Relaxed structures from a DFT study of these cases:
- HfCl4 adsorbed on a full inhibitor layer of benzotriazole (bound by benzotriazole + NH2* → C6H4N3* + NH3; 3.4 per nm²) on amorphous Si3N4 with 4.3 NH2 and 4.3 NH per nm²
- the reaction [C6H4N3]* + HfCl4 → Cl* + [C6H4N3]HfCl3 at a full inhibitor layer of benzotriazole (bound by benzotriazole + NH2* → C6H4N3* + NH3; 3.4 per nm²) on amorphous Si3N4 with 4.3 NH2 and 4.3 NH per nm²
- the reaction N-H* + HfCl4 → N-HfCl3* + HCl at a full inhibitor layer of benzotriazole (bound by benzotriazole + NH2* → C6H4N3* + NH3; 3.4 per nm²) on amorphous Si3N4 with 4.3 NH2 and 4.3 NH per nm²
- HfCl4 adsorbed on a full inhibitor layer of benzotriazole (bound by benzotriazole + NH2* → C6H4N3* + NH3; 3.4 per nm²), less one molecule per cell, on amorphous Si3N4 with 4.3 NH2 and 4.3 NH per nm²
- the reaction [C6H4N3]* + HfCl4 → Cl* + [C6H4N3]HfCl3 at a full inhibitor layer of benzotriazole (bound by benzotriazole + NH2* → C6H4N3* + NH3; 3.4 per nm²), less one molecule per cell, on amorphous Si3N4 with 4.3 NH2 and 4.3 NH per nm²
- the reaction N-H* + HfCl4 → N-HfCl3* + HCl at a full inhibitor layer of benzotriazole (bound by benzotriazole + NH2* → C6H4N3* + NH3; 3.4 per nm²), less one molecule per cell, on amorphous Si3N4 with 4.3 NH2 and 4.3 NH per nm²

They can include metastable forms and reference structures, such as a clean host or a free molecule. Learned potentials proposed many of the starting structures, and made any amorphous part.

A slab (C24H36N54Si31), relaxed in r2SCAN+rVV10 with the first 39 atoms held:
145
Lattice="10.7284 0 0 0.5929 10.8538 0 0 0 27.5" pbc="T T F"
H 2.188 4.547 6
H 5.754 2.33 6.18
H 10.494 4.261 6.169
H 3.997 7.335 6.398
H 6.981 8.052 6.417
H 3.483 2.948 6.589
H 6.258 10.457 6.727
H 5.228 4.859 6.786
Si 1.007 4.577 6.898
H 1.956 8.568 7.009
H 10.335 1.802 7.178
N 3.734 6.919 7.282
Si 5.192 1.868 7.478
N 3.711 2.662 7.536
N 8.811 6.255 7.483
H 2.967 10.382 7.474
N 5.474 0.144 7.553
H 8.732 0.884 7.605
H 11.187 8.916 7.608
N 0.959 6.191 7.706
Si 7.428 7.49 7.714
N 8.138 0.096 7.828
Si 4.791 5.75 7.882
Si 2.231 7.385 7.867
N 10.335 8.554 8.019
N 1.193 3.546 8.275
Si 10.277 6.88 8.401
N 3.258 10.443 8.433
Si 10.619 2.415 8.501
N 6.178 6.616 8.522
Si 6.697 0.455 8.707
N 6.376 2.136 8.839
Si 2.889 3.427 8.774
Si 9.291 9.658 8.783
Si 8.696 4.95 8.914
N 7.897 8.588 8.904
N 9.094 3.269 8.985
N 3.942 4.813 9.137
N 2.371 7.853 9.543
Si 2.269 0.801 9.612
N 0.548 1.146 9.559
Si 3.481 9.261 9.633
Si 7.49 3.034 9.837
N 9.801 5.958 9.789
N 7.27 4.742 9.885
N 3.08 2.274 10.008
N 4.977 8.632 10.006
Si 6.63 8.925 10.033
Si 6.418 6.199 10.216
N 7.107 10.535 10.337
N 9.651 10.536 10.298
Si 3.938 5.088 10.831
N 3.431 10.569 10.799
Si 10.533 0.265 10.887
Si 1.965 7.075 11.105
N 7.029 7.597 11.098
N 5.006 6.295 11.234
N 2.305 5.339 11.269
N 7.755 2.464 11.464
Si 10.026 5.75 11.454
Si 8.439 10.325 11.49
Si 3.668 2.464 11.629
Si 4.695 7.947 11.629
N 0.977 9.675 11.577
N 4.654 3.806 11.66
N 10.516 4.117 11.845
N 11.108 7.052 11.752
N 3.032 8.012 12.129
N 4.751 1.267 12.201
Si 4.381 10.704 12.247
N 10.49 1.357 12.263
Si 9.418 2.767 12.335
Si 1.442 4.24 12.307
N 8.973 8.85 12.316
Si 10.65 8.581 12.417
Si 6.466 1.695 12.487
N 8.685 5.994 12.483
Si 7.966 7.5 12.486
N 2.216 2.717 12.588
H 4.921 4.094 12.613
N 5.268 9.282 12.586
Si 2.136 9.373 12.839
N 7.403 0.351 12.874
Si 1.28 1.385 13.184
H 8.589 5.378 13.287
N 2.941 10.846 13.297
H 5.734 9.239 13.497
H 7.934 10.701 13.749
N 9.002 3.213 13.913
N 1.452 5.107 13.909
N 0.845 8.854 13.85
N 6.245 2.477 14.116
N 7.302 7.569 14.19
N 2.546 5.74 14.31
N 5.597 3.605 14.363
H 9.662 3.832 14.383
H 8.63 2.523 14.551
N 0.376 5.239 14.68
H 0.883 8.303 14.692
N 6.885 8.705 14.761
N 0.825 1.733 14.882
N 7.501 6.55 15.026
N 6.535 1.719 15.178
C 2.158 6.36 15.442
N 10.551 1.079 15.466
N 1.51 2.59 15.642
C 5.441 3.604 15.703
C 0.798 6.03 15.686
H 3.868 7.56 16.069
C 6.773 8.402 16.063
C 6.037 2.423 16.214
H 4.372 5.421 16.155
C 7.174 7.05 16.232
C 2.844 7.267 16.272
C 4.811 4.522 16.55
C 10.558 1.562 16.721
C 0.883 2.514 16.83
C 10.834 6.558 16.789
H 9.801 6.298 16.978
H 6.016 10.209 17
C 6.348 9.189 17.148
C 2.145 7.791 17.335
C 7.201 6.458 17.508
C 6.024 2.142 17.592
H 7.503 5.427 17.641
C 0.796 7.433 17.594
H 8.92 0.549 17.719
C 9.714 1.279 17.809
C 4.784 4.222 17.89
H 6.496 1.251 17.988
C 1.103 3.219 18.026
H 2.628 8.512 17.984
H 1.895 3.954 18.1
C 5.386 3.048 18.406
H 11.022 7.88 18.444
C 6.372 8.588 18.382
H 4.306 4.912 18.576
C 6.805 7.246 18.561
C 9.945 1.979 18.969
C 0.26 2.938 19.075
H 6.051 9.147 19.253
H 5.34 2.866 19.474
H 6.803 6.831 19.562
H 9.315 1.804 19.833
H 0.387 3.462 20.015

A slab (C24Cl4H36HfN54Si31), relaxed in r2SCAN+rVV10 with the first 39 atoms held:
150
Lattice="10.7284 0 0 0.5929 10.8538 0 0 0 30" pbc="T T F"
H 2.188 4.547 6
H 5.754 2.33 6.18
H 10.494 4.261 6.169
H 3.997 7.335 6.398
H 6.981 8.052 6.417
H 3.483 2.948 6.589
H 6.258 10.457 6.727
H 5.228 4.859 6.786
Si 1.007 4.577 6.898
H 1.956 8.568 7.009
H 10.335 1.802 7.178
N 3.734 6.919 7.282
Si 5.192 1.868 7.478
N 3.711 2.662 7.536
N 8.811 6.255 7.483
H 2.967 10.382 7.474
N 5.474 0.144 7.553
H 8.732 0.884 7.606
H 11.187 8.916 7.608
N 0.959 6.191 7.706
Si 7.428 7.49 7.714
N 8.138 0.096 7.828
Si 4.791 5.75 7.882
Si 2.231 7.385 7.867
N 10.335 8.554 8.019
N 1.193 3.546 8.275
Si 10.277 6.88 8.401
N 3.258 10.443 8.433
Si 10.619 2.415 8.501
N 6.178 6.616 8.522
Si 6.697 0.455 8.707
N 6.376 2.136 8.839
Si 2.889 3.427 8.774
Si 9.291 9.658 8.783
Si 8.696 4.95 8.914
N 7.897 8.588 8.904
N 9.094 3.269 8.985
N 3.942 4.813 9.137
N 2.371 7.853 9.543
Si 2.262 0.794 9.613
N 0.54 1.13 9.555
Si 3.489 9.258 9.628
Si 7.477 3.039 9.847
N 9.811 5.969 9.778
N 7.268 4.747 9.875
N 3.07 2.273 10.002
N 4.985 8.642 10.03
Si 6.642 8.926 10.042
Si 6.429 6.208 10.223
N 7.117 10.531 10.34
N 9.65 10.497 10.318
Si 3.934 5.097 10.827
N 3.416 10.549 10.793
Si 10.515 0.268 10.894
Si 1.964 7.08 11.106
N 7.028 7.609 11.121
N 5.013 6.292 11.237
N 2.304 5.357 11.259
Si 10.034 5.764 11.437
N 7.717 2.49 11.485
Si 8.426 10.325 11.522
Si 3.657 2.447 11.624
Si 4.709 7.945 11.644
N 4.617 3.814 11.696
N 0.947 9.71 11.692
N 10.539 4.131 11.785
N 0.386 7.07 11.786
N 4.765 1.237 12.077
N 3.032 8 12.13
N 10.456 1.388 12.235
Si 4.397 10.694 12.23
Si 9.395 2.813 12.301
Si 1.441 4.243 12.275
N 8.671 5.977 12.413
N 8.962 8.852 12.385
Si 6.422 1.694 12.519
N 2.186 2.699 12.549
Si 7.949 7.485 12.532
Si 10.633 8.582 12.464
H 4.812 4.138 12.641
N 5.271 9.265 12.64
N 7.377 0.363 12.888
Si 2.184 9.354 12.856
Si 1.26 1.371 13.125
N 2.343 0.012 13.246
H 8.64 5.327 13.203
H 5.405 9.069 13.641
N 9.028 3.368 13.826
H 7.998 10.748 13.806
N 1.549 4.954 13.934
N 0.904 8.75 13.965
N 5.94 2.4 14.166
H 9.798 3.795 14.342
N 7.354 7.355 14.254
H 8.302 3.009 14.448
N 2.693 5.478 14.379
H 1.147 7.841 14.367
N 4.661 2.286 14.573
N 0.704 4.53 14.875
N 6.323 7.853 14.94
N 8.27 6.703 14.984
Cl 0.652 1.489 15.149
N 6.793 2.728 15.136
N 8.313 10.279 15.542
C 2.567 5.412 15.72
Cl 3.289 9.06 15.67
N 9.598 10.299 15.782
C 4.707 2.559 15.888
C 1.328 4.797 16.032
C 6.048 2.86 16.238
C 7.796 6.761 16.235
C 6.578 7.487 16.219
Hf 1.003 9.782 16.19
H 5.575 10.503 16.346
H 4.382 6.287 16.49
H 2.695 2.201 16.635
C 3.431 5.842 16.734
C 7.713 10.544 16.739
C 3.707 2.49 16.872
Cl 0.426 7.751 17.14
C 6.36 10.619 17.085
N 9.893 10.555 17.059
C 0.946 4.547 17.362
H 9.26 5.671 17.399
C 8.331 6.223 17.418
C 5.881 7.716 17.423
H 4.954 8.267 17.44
C 6.42 3.182 17.554
H 10.759 4.017 17.596
C 8.724 10.695 17.719
H 7.443 3.427 17.807
C 3.019 5.652 18.026
Cl 1.44 0.015 18.08
C 4.093 2.766 18.156
C 1.798 4.999 18.338
C 6.071 10.79 18.419
C 5.422 3.135 18.491
C 7.638 6.461 18.574
C 6.431 7.205 18.572
H 5.032 10.819 18.726
H 3.662 5.974 18.838
H 3.357 2.696 18.948
C 7.829 0.026 19.073
C 6.49 0.057 19.397
H 1.545 4.842 19.38
H 5.654 3.356 19.527
H 8.016 6.08 19.516
H 5.928 7.382 19.516
H 8.61 0.115 19.817
H 6.198 0.179 20.434

A slab (C18ClH32N51Si31), relaxed in r2SCAN+rVV10 with the first 39 atoms held:
133
Lattice="10.7284 0 0 0.5929 10.8538 0 0 0 30" pbc="T T F"
H 2.188 4.547 6
H 5.754 2.33 6.18
H 10.494 4.261 6.169
H 3.997 7.335 6.398
H 6.981 8.052 6.417
H 3.483 2.948 6.589
H 6.258 10.457 6.727
H 5.228 4.859 6.786
Si 1.007 4.577 6.898
H 1.956 8.568 7.009
H 10.335 1.802 7.178
N 3.734 6.919 7.282
Si 5.192 1.868 7.478
N 3.711 2.662 7.536
N 8.811 6.255 7.483
H 2.967 10.382 7.474
N 5.474 0.144 7.553
H 8.732 0.884 7.606
H 11.187 8.916 7.608
N 0.959 6.191 7.706
Si 7.428 7.49 7.714
N 8.138 0.096 7.828
Si 4.791 5.75 7.882
Si 2.231 7.385 7.867
N 10.335 8.554 8.019
N 1.193 3.546 8.275
Si 10.277 6.88 8.401
N 3.258 10.443 8.433
Si 10.619 2.415 8.501
N 6.178 6.616 8.522
Si 6.697 0.455 8.707
N 6.376 2.136 8.839
Si 2.889 3.427 8.774
Si 9.291 9.658 8.783
Si 8.696 4.95 8.914
N 7.897 8.588 8.904
N 9.094 3.269 8.985
N 3.942 4.813 9.137
N 2.371 7.853 9.543
Si 2.265 0.8 9.613
N 0.546 1.15 9.568
Si 3.479 9.261 9.634
Si 7.487 3.032 9.841
N 9.804 5.959 9.787
N 7.271 4.742 9.888
N 3.084 2.27 10
N 4.975 8.635 10.012
Si 6.63 8.924 10.03
Si 6.418 6.2 10.215
N 7.108 10.532 10.337
N 9.652 10.536 10.305
Si 3.937 5.089 10.83
N 3.422 10.565 10.801
Si 10.531 0.274 10.903
Si 1.964 7.077 11.105
N 7.03 7.596 11.088
N 5.007 6.295 11.237
N 2.303 5.341 11.264
N 7.743 2.459 11.47
Si 10.031 5.752 11.452
Si 8.436 10.327 11.493
Si 3.665 2.457 11.621
Si 4.694 7.946 11.633
N 0.972 9.683 11.596
N 4.648 3.807 11.667
N 10.518 4.116 11.834
N 11.109 7.056 11.755
N 3.03 8.012 12.132
N 4.752 1.257 12.174
Si 4.375 10.703 12.245
N 10.483 1.366 12.283
Si 9.411 2.775 12.333
Si 1.442 4.228 12.291
N 8.969 8.851 12.329
Si 10.649 8.582 12.428
Si 6.452 1.692 12.5
N 8.698 6.001 12.483
Si 7.963 7.498 12.476
N 2.213 2.707 12.566
H 4.817 4.089 12.639
N 5.267 9.281 12.596
Si 2.137 9.374 12.85
N 7.398 0.35 12.881
Si 1.28 1.393 13.228
H 8.534 5.327 13.229
N 2.944 10.844 13.301
H 5.734 9.243 13.501
H 7.925 10.678 13.744
N 8.959 3.281 13.882
N 1.472 5.074 13.908
N 0.848 8.847 13.867
N 7.217 7.529 14.135
N 6.15 2.41 14.167
N 2.589 5.659 14.325
H 9.659 3.84 14.365
H 8.503 2.642 14.521
N 5.08 3.141 14.458
N 0.393 5.249 14.669
H 0.908 8.251 14.677
N 7.093 6.401 14.829
N 6.978 8.661 14.813
Cl 0.826 1.813 15.187
N 6.778 1.862 15.213
C 2.217 6.281 15.463
C 0.836 6.018 15.681
C 4.986 3.075 15.799
C 6.654 8.234 16.047
C 6.737 6.813 16.059
H 4 7.3 16.184
C 6.067 2.284 16.273
H 3.175 4.149 16.321
C 2.947 7.101 16.34
C 4.021 3.585 16.683
C 10.877 6.574 16.774
H 9.821 6.383 16.929
H 6.547 4.996 17.239
C 6.478 6.077 17.228
C 6.283 8.955 17.196
H 6.208 10.036 17.183
C 2.258 7.642 17.399
C 6.244 2.031 17.645
C 0.878 7.384 17.613
H 7.081 1.445 18.002
C 4.196 3.312 18.018
H 2.778 8.296 18.089
C 6.122 6.797 18.341
C 6.023 8.214 18.324
C 5.3 2.558 18.496
H 11.117 7.851 18.459
H 3.466 3.676 18.731
H 5.73 8.723 19.235
H 5.902 6.272 19.263
H 5.389 2.387 19.562

A molecule (C6Cl3H4HfN3), relaxed in r2SCAN+rVV10:
17
C6Cl3H4HfN3
C -1.649 1.199 1.617
C -2.618 0.912 0.629
C -2.299 0.247 -0.534
C -0.963 -0.136 -0.695
N -0.357 -0.801 -1.726
N 0.882 -0.907 -1.385
N 1.171 -0.346 -0.164
C 0.005 0.156 0.3
C -0.328 0.832 1.477
H -1.959 1.726 2.51
H -3.64 1.228 0.798
H -3.036 0.024 -1.293
H 0.413 1.052 2.233
Hf 2.989 -1.139 -0.906
Cl 4.3 -0.46 0.89
Cl 3.166 -3.442 -0.979
Cl 3.923 -0.145 -2.772

A slab (C18Cl4H34HfN52Si31), relaxed in r2SCAN+rVV10 with the first 39 atoms held:
140
Lattice="10.7284 0 0 0.5929 10.8538 0 0 0 27.5" pbc="T T F"
H 2.188 4.547 6
H 5.754 2.33 6.18
H 10.494 4.261 6.169
H 3.997 7.335 6.398
H 6.981 8.052 6.417
H 3.483 2.948 6.589
H 6.258 10.457 6.727
H 5.228 4.859 6.786
Si 1.007 4.577 6.898
H 1.956 8.568 7.009
H 10.335 1.802 7.178
N 3.734 6.919 7.282
Si 5.192 1.868 7.478
N 3.711 2.662 7.536
N 8.811 6.255 7.483
H 2.967 10.382 7.474
N 5.474 0.144 7.553
H 8.732 0.884 7.605
H 11.187 8.916 7.608
N 0.959 6.191 7.706
Si 7.428 7.49 7.714
N 8.138 0.096 7.828
Si 4.791 5.75 7.882
Si 2.231 7.385 7.867
N 10.335 8.554 8.019
N 1.193 3.546 8.275
Si 10.277 6.88 8.401
N 3.258 10.443 8.433
Si 10.619 2.415 8.501
N 6.178 6.616 8.522
Si 6.697 0.455 8.707
N 6.376 2.136 8.839
Si 2.889 3.427 8.774
Si 9.291 9.658 8.783
Si 8.696 4.95 8.914
N 7.897 8.588 8.904
N 9.094 3.269 8.985
N 3.942 4.813 9.137
N 2.371 7.853 9.543
Si 2.254 0.801 9.618
N 0.535 1.134 9.566
Si 3.471 9.264 9.645
Si 7.495 3.027 9.826
N 9.812 5.957 9.773
N 7.271 4.738 9.88
N 3.054 2.276 10.021
N 4.974 8.66 10.027
Si 6.635 8.926 10.028
Si 6.42 6.191 10.206
N 7.112 10.533 10.337
N 9.668 10.481 10.32
Si 3.917 5.09 10.827
N 3.394 10.572 10.835
Si 10.524 0.264 10.911
Si 1.967 7.081 11.109
N 7.018 7.592 11.08
N 5.005 6.282 11.209
N 2.296 5.347 11.292
N 7.786 2.443 11.419
Si 10.055 5.771 11.431
Si 8.429 10.342 11.51
N 4.584 3.8 11.649
Si 4.72 7.924 11.628
Si 3.646 2.435 11.652
N 11.108 7.094 11.729
N 0.991 9.734 11.723
N 10.539 4.131 11.792
N 3.05 7.992 12.135
N 4.752 1.255 12.215
Si 4.43 10.685 12.228
N 10.455 1.393 12.256
Si 9.39 2.816 12.256
Si 1.435 4.229 12.319
N 8.726 6.019 12.447
N 8.954 8.86 12.367
H 5.043 4.039 12.525
Si 7.953 7.496 12.469
Si 10.64 8.587 12.471
Si 6.472 1.783 12.556
N 2.164 2.664 12.62
N 5.319 9.256 12.592
N 7.417 0.4 12.879
Si 2.173 9.295 12.939
H 8.518 5.289 13.128
Si 1.221 1.32 13.191
N 3.019 10.817 13.413
H 5.544 9.139 13.574
H 7.941 10.718 13.734
N 6.186 2.875 13.813
N 8.896 3.418 13.767
N 0.86 8.749 13.921
H 6.765 3.674 14.015
N 1.411 4.989 13.978
N 7.142 7.367 14.072
H 9.638 3.931 14.25
H 5.357 2.789 14.385
H 8.484 2.751 14.401
N 6.495 6.23 14.366
N 10.987 5.108 14.643
N 2.506 5.307 14.658
H 0.942 8.061 14.657
N 0.482 1.043 14.891
N 7.601 8.071 15.108
N 9.96 1.304 15.169
Cl 3.723 8.485 15.391
Cl 6.229 10.842 15.449
Cl 3.3 2.403 15.66
C 6.519 6.196 15.711
N 1.082 0.264 15.828
Hf 3.893 10.85 15.802
C 0.623 5.532 15.864
C 2.037 5.649 15.88
C 7.198 7.359 16.175
C 9.7 0.705 16.34
H 5.527 4.337 16.269
C 6.051 5.222 16.611
C 0.133 0.011 16.753
H 7.648 1.26 16.775
H 9.482 5.738 16.959
C 10.561 5.825 16.989
C 8.521 0.71 17.101
C 2.701 6.041 17.056
H 3.777 6.123 17.092
C 7.379 7.599 17.547
C 6.271 5.459 17.947
H 7.876 8.497 17.889
C 0.715 10.072 17.912
C 0.504 6.22 18.119
Cl 3.96 10.696 18.144
C 1.92 6.318 18.151
H 1.573 9.491 18.214
C 9.133 10.826 18.255
C 6.914 6.637 18.411
C 10.276 10.075 18.637
H 5.927 4.734 18.676
H 8.252 10.798 18.885
H 10.671 6.453 19.016
H 2.399 6.622 19.075
H 7.037 6.773 19.479
H 10.223 9.479 19.54

A slab (C18Cl4H34HfN52Si31), relaxed in r2SCAN+rVV10 with the first 39 atoms held:
140
Lattice="10.7284 0 0 0.5929 10.8538 0 0 0 27.5" pbc="T T F"
H 2.188 4.547 6
H 5.754 2.33 6.18
H 10.494 4.261 6.169
H 3.997 7.335 6.398
H 6.981 8.052 6.417
H 3.483 2.948 6.589
H 6.258 10.457 6.727
H 5.228 4.859 6.786
Si 1.007 4.577 6.898
H 1.956 8.568 7.009
H 10.335 1.802 7.178
N 3.734 6.919 7.282
Si 5.192 1.868 7.478
N 3.711 2.662 7.536
N 8.811 6.255 7.483
H 2.967 10.382 7.474
N 5.474 0.144 7.553
H 8.732 0.884 7.605
H 11.187 8.916 7.608
N 0.959 6.191 7.706
Si 7.428 7.49 7.714
N 8.138 0.096 7.828
Si 4.791 5.75 7.882
Si 2.231 7.385 7.867
N 10.335 8.554 8.019
N 1.193 3.546 8.275
Si 10.277 6.88 8.401
N 3.258 10.443 8.433
Si 10.619 2.415 8.501
N 6.178 6.616 8.522
Si 6.697 0.455 8.707
N 6.376 2.136 8.839
Si 2.889 3.427 8.774
Si 9.291 9.658 8.783
Si 8.696 4.95 8.914
N 7.897 8.588 8.904
N 9.094 3.269 8.985
N 3.942 4.813 9.137
N 2.371 7.853 9.543
Si 2.256 0.802 9.618
N 0.536 1.134 9.565
Si 3.472 9.264 9.645
Si 7.495 3.028 9.825
N 9.81 5.959 9.776
N 7.271 4.738 9.881
N 3.055 2.276 10.022
N 4.975 8.659 10.028
Si 6.636 8.925 10.03
Si 6.42 6.191 10.206
N 7.114 10.533 10.337
N 9.671 10.482 10.317
Si 3.917 5.089 10.827
N 3.395 10.572 10.834
Si 10.527 0.263 10.908
Si 1.967 7.08 11.109
N 7.021 7.591 11.082
N 5.003 6.282 11.203
N 2.295 5.346 11.294
N 7.786 2.444 11.417
Si 10.052 5.772 11.435
Si 8.433 10.345 11.507
Si 4.719 7.922 11.629
Si 3.647 2.436 11.653
N 4.584 3.8 11.651
N 11.108 7.094 11.731
N 0.994 9.734 11.721
N 10.536 4.132 11.798
N 3.05 7.99 12.136
N 4.754 1.255 12.214
Si 4.432 10.684 12.225
N 10.456 1.391 12.254
Si 9.39 2.812 12.255
Si 1.436 4.229 12.321
N 8.958 8.865 12.365
H 5.054 4.033 12.525
N 8.729 6.025 12.462
Si 7.954 7.505 12.472
Si 10.642 8.589 12.47
Si 6.474 1.782 12.554
N 2.163 2.662 12.62
N 5.317 9.255 12.59
N 7.425 0.404 12.876
Si 2.175 9.294 12.938
H 8.514 5.297 13.141
Si 1.22 1.318 13.19
N 3.022 10.817 13.413
H 5.547 9.138 13.571
H 7.953 10.722 13.732
N 6.176 2.882 13.801
N 8.898 3.388 13.779
N 0.86 8.752 13.92
N 1.417 4.982 13.986
H 6.824 3.601 14.076
N 7.144 7.401 14.076
H 9.643 3.911 14.251
N 6.397 6.315 14.319
H 8.545 2.685 14.41
H 5.376 2.76 14.406
N 10.997 5.039 14.666
N 2.504 5.335 14.663
H 0.939 8.066 14.658
N 0.48 1.03 14.893
N 7.706 7.985 15.137
N 9.949 1.254 15.169
Cl 3.698 8.48 15.399
Cl 6.239 10.782 15.429
Cl 3.32 2.394 15.641
C 6.464 6.185 15.656
N 1.095 0.255 15.823
Hf 3.901 10.843 15.79
C 0.625 5.452 15.891
C 2.033 5.634 15.896
H 5.305 4.402 16.126
C 7.27 7.241 16.169
C 9.7 0.631 16.33
C 5.932 5.199 16.506
C 0.741 10.815 16.738
H 7.633 1.123 16.765
H 9.488 5.538 17.003
C 10.561 5.68 17.027
C 8.518 0.589 17.083
C 2.684 6.039 17.074
H 3.754 6.175 17.108
C 7.522 7.362 17.546
C 6.221 5.316 17.845
H 8.126 8.174 17.928
C 0.746 9.999 17.881
Cl 3.974 10.713 18.134
C 0.492 6.086 18.16
C 1.9 6.257 18.181
H 1.618 9.437 18.178
C 9.141 10.679 18.22
C 6.996 6.388 18.36
H 5.833 4.576 18.536
C 10.301 9.953 18.595
H 8.254 10.61 18.84
H 10.656 6.27 19.068
H 2.373 6.568 19.106
H 7.175 6.43 19.428
H 10.258 9.335 19.485

A slab (C18H34N52Si31), relaxed in r2SCAN+rVV10 with the first 39 atoms held:
135
Lattice="10.7284 0 0 0.5929 10.8538 0 0 0 27.5" pbc="T T F"
H 2.188 4.547 6
H 5.754 2.33 6.18
H 10.494 4.261 6.169
H 3.997 7.335 6.398
H 6.981 8.052 6.417
H 3.483 2.948 6.589
H 6.258 10.457 6.727
H 5.228 4.859 6.786
Si 1.007 4.577 6.898
H 1.956 8.568 7.009
H 10.335 1.802 7.178
N 3.734 6.919 7.282
Si 5.192 1.868 7.478
N 3.711 2.662 7.536
N 8.811 6.255 7.483
H 2.967 10.382 7.474
N 5.474 0.144 7.553
H 8.732 0.884 7.605
H 11.187 8.916 7.608
N 0.959 6.191 7.706
Si 7.428 7.49 7.714
N 8.138 0.096 7.828
Si 4.791 5.75 7.882
Si 2.231 7.385 7.867
N 10.335 8.554 8.019
N 1.193 3.546 8.275
Si 10.277 6.88 8.401
N 3.258 10.443 8.433
Si 10.619 2.415 8.501
N 6.178 6.616 8.522
Si 6.697 0.455 8.707
N 6.376 2.136 8.839
Si 2.889 3.427 8.774
Si 9.291 9.658 8.783
Si 8.696 4.95 8.914
N 7.897 8.588 8.904
N 9.094 3.269 8.985
N 3.942 4.813 9.137
N 2.371 7.853 9.543
Si 2.264 0.798 9.614
N 0.542 1.139 9.562
Si 3.483 9.262 9.635
Si 7.499 3.024 9.846
N 9.803 5.956 9.785
N 7.272 4.738 9.888
N 3.075 2.267 10.003
N 4.978 8.634 10.021
Si 6.635 8.924 10.034
Si 6.42 6.194 10.213
N 7.099 10.533 10.341
N 9.643 10.526 10.314
Si 3.929 5.099 10.824
N 3.428 10.566 10.806
Si 10.527 0.258 10.895
Si 1.955 7.081 11.104
N 7.042 7.589 11.081
N 5.011 6.291 11.242
N 2.297 5.346 11.266
Si 10.031 5.75 11.447
N 7.797 2.448 11.46
Si 8.418 10.359 11.51
Si 3.675 2.449 11.622
N 4.64 3.799 11.604
Si 4.689 7.941 11.635
N 0.966 9.675 11.607
N 11.098 7.06 11.747
N 10.518 4.117 11.837
N 3.029 8.001 12.139
N 4.745 1.266 12.243
N 10.498 1.353 12.271
Si 9.421 2.759 12.31
Si 1.443 4.232 12.293
Si 4.385 10.704 12.256
Si 10.636 8.579 12.438
N 8.953 8.869 12.358
H 5.087 4.037 12.486
N 8.694 6.001 12.479
Si 7.96 7.504 12.475
Si 6.461 1.779 12.581
N 2.219 2.71 12.575
N 5.273 9.271 12.603
N 7.389 0.386 12.907
Si 2.132 9.358 12.855
Si 1.289 1.38 13.18
H 8.604 5.394 13.286
N 2.939 10.832 13.309
H 5.657 9.204 13.543
H 7.875 10.668 13.736
N 6.193 2.863 13.857
N 9.025 3.175 13.92
N 1.46 5.057 13.915
N 0.855 8.807 13.872
N 7.205 7.474 14.143
H 6.915 3.484 14.193
H 5.335 2.861 14.385
H 9.697 3.798 14.367
N 2.598 5.52 14.409
H 8.808 2.402 14.537
N 0.37 5.244 14.658
H 0.924 8.185 14.663
N 7.109 6.317 14.797
N 0.869 1.75 14.891
N 6.949 8.571 14.867
N 10.597 1.134 15.519
N 1.623 2.568 15.627
C 2.234 6.069 15.586
C 0.831 5.893 15.744
C 6.763 6.675 16.046
C 6.653 8.091 16.09
H 4.053 6.912 16.424
C 2.988 6.762 16.547
C 10.687 1.599 16.778
C 1.055 2.503 16.845
C 10.881 6.389 16.869
H 9.812 6.252 16.987
H 6.628 4.809 17.152
C 6.54 5.888 17.189
C 6.294 8.757 17.275
H 6.197 9.835 17.307
C 2.308 7.248 17.639
C 0.909 7.062 17.799
H 9.065 0.637 17.856
C 9.892 1.335 17.907
C 1.368 3.182 18.036
H 2.184 3.894 18.076
C 6.202 6.556 18.341
H 2.85 7.799 18.398
C 6.076 7.971 18.381
H 0.43 7.475 18.679
C 10.218 2.002 19.063
C 0.575 2.916 19.126
H 6.015 5.996 19.248
H 5.801 8.438 19.319
H 9.631 1.833 19.958
H 0.772 3.421 20.064
